Relaxed structures: P21/m Nb2Se3(10-1) on P63/mmc Ru(0001)

2 cells of Nb2Se3(10-1) on 11 of Ru(0001), with [010] along [5-4-10]; the film is strained by +4.4% and −3.4% in the plane and −0.3% along its normal. The learned potential PET-MAD placed the film on the substrate, for up to three pairs of terminations. DFT then relaxed up to 6 Å on each side of the interface, with the rest of the substrate held and the rest of the film rigid, and the same atoms of each slab alone.

The interface (16 Nb, 66 Ru and 24 Se atoms), relaxed in r2SCAN+rVV10:
106
Lattice="-1.3496 7.0126 0 -9.4471 -2.3375 0 0 0 35.84" pbc="T T F"
Ru -9.446 -0.78 6.895
Ru -6.747 -0.78 6.895
Ru -4.048 -0.78 6.895
Ru -8.097 1.557 6.895
Ru -5.398 1.557 6.895
Ru -2.698 1.557 6.895
Ru -9.446 3.895 6.895
Ru -6.747 3.895 6.895
Ru -4.048 3.895 6.895
Ru -1.349 3.895 6.895
Ru -2.698 6.232 6.895
Ru -8.097 -1.558 8.947
Ru -9.447 0.78 8.947
Ru -6.748 0.779 8.947
Ru -4.049 0.78 8.947
Ru -1.349 0.779 8.947
Ru -8.097 3.117 8.947
Ru -5.398 3.117 8.947
Ru -2.699 3.117 8.947
Ru -6.748 5.455 8.947
Ru -4.049 5.455 8.947
Ru -1.349 5.455 8.947
Ru -9.448 -0.78 11.099
Ru -6.749 -0.78 11.099
Ru -4.049 -0.78 11.099
Ru -8.098 1.557 11.099
Ru -5.399 1.557 11.099
Ru -2.7 1.557 11.099
Ru -9.448 3.895 11.099
Ru -6.749 3.895 11.099
Ru -4.049 3.895 11.099
Ru -1.35 3.895 11.099
Ru -2.7 6.232 11.099
Ru -8.101 -1.559 13.234
Ru -6.746 0.777 13.239
Ru -4.047 0.769 13.238
Ru -8.101 3.12 13.237
Ru -5.395 3.115 13.245
Ru -6.742 5.451 13.242
Ru -4.045 5.451 13.239
Ru -1.356 5.453 13.235
Ru -9.453 0.776 13.251
Ru -1.35 0.778 13.258
Ru -2.708 3.112 13.259
Ru -6.752 -0.784 15.339
Ru -8.102 1.564 15.338
Ru -9.462 -0.778 15.402
Ru -4.023 -0.78 15.381
Ru -5.388 1.56 15.379
Ru -2.702 1.56 15.387
Ru -9.453 3.891 15.365
Ru -6.745 3.881 15.364
Ru -4.066 3.913 15.385
Ru -1.346 3.89 15.379
Ru -2.697 6.226 15.388
Ru -8.092 -1.528 17.395
Ru -9.509 0.77 17.44
Ru -6.719 0.776 17.37
Ru -4.029 0.766 17.406
Ru -8.127 3.109 17.392
Ru -5.416 3.083 17.431
Ru -6.75 5.436 17.377
Ru -1.342 5.487 17.428
Ru -1.352 0.847 17.49
Ru -2.687 3.116 17.457
Ru -4.033 5.449 17.481
Se -6.088 1.573 19.628
Se -9.324 2.557 19.604
Se -8.477 -0.95 19.746
Se -3.515 4.101 19.744
Se -3.039 0.584 19.796
Se -6.593 5.191 19.81
Nb -1.355 2.506 20.01
Nb -2.123 6.415 20.033
Nb -7.811 1.153 21.403
Nb -5.788 3.367 21.419
Nb -8.43 4.552 21.383
Nb -5.138 0.095 21.514
Nb -2.801 4.195 22.213
Nb -2.122 0.679 22.26
Se -0.704 2.801 22.546
Se -1.363 6.286 22.543
Se -6.995 -0.57 23.104
Se -7.612 2.942 23.149
Se -4.915 5.543 23.14
Se -4.23 2.066 23.172
Se -1.881 0.732 25.434
Se -2.556 4.238 25.434
Se -8.697 1.001 25.625
Se -9.372 4.507 25.625
Se -5.58 -0.054 25.798
Se -6.255 3.452 25.798
Nb -4.116 2.06 26.112
Nb -4.791 5.566 26.112
Nb -1.093 2.787 27.264
Nb -1.768 6.293 27.264
Nb -7.866 -0.648 27.38
Nb -8.54 2.858 27.38
Nb -4.806 0.059 28.159
Nb -5.48 3.565 28.159
Se -3.4 2.158 28.643
Se -4.075 5.664 28.643
Se -6.91 1.413 28.983
Se -7.585 4.919 28.983
Se -0.23 1.128 29.059
Se -0.905 4.635 29.059

The strained slab of P21/m Nb2Se3(10-1) alone (16 Nb and 24 Se atoms), relaxed in r2SCAN+rVV10:
40
Lattice="-1.3496 7.0126 0 -9.4471 -2.3375 0 0 0 23.04" pbc="T T F"
Se -5.997 1.595 6.713
Se -9.386 2.524 6.795
Se -8.681 -0.992 6.86
Se -6.605 5.119 6.96
Se -2.757 0.631 7.218
Se -3.461 4.098 7.246
Nb -1.347 2.737 7.696
Nb -2.032 6.218 7.69
Nb -7.793 1.185 8.455
Nb -8.488 4.432 8.455
Nb -4.995 0.217 8.643
Nb -5.711 3.297 8.607
Nb -2.011 0.722 9.741
Nb -2.68 4.207 9.748
Se -6.881 -0.561 10.12
Se -9.986 0.493 10.076
Se -1.239 6.321 10.073
Se -7.566 2.931 10.287
Se -4.907 5.576 10.387
Se -4.232 2.063 10.452
Se -1.891 0.762 12.693
Se -2.566 4.269 12.693
Se -8.708 1.032 12.885
Se -9.382 4.538 12.885
Se -5.59 -0.023 13.058
Se -6.265 3.483 13.058
Nb -4.126 2.09 13.371
Nb -4.801 5.596 13.371
Nb -1.103 2.818 14.524
Nb -1.778 6.324 14.524
Nb -7.876 -0.617 14.639
Nb -8.551 2.889 14.639
Nb -4.816 0.09 15.419
Nb -5.491 3.596 15.419
Se -3.411 2.188 15.902
Se -4.085 5.695 15.902
Se -6.921 1.443 16.242
Se -7.595 4.95 16.242
Se -0.241 1.159 16.319
Se -0.915 4.665 16.319
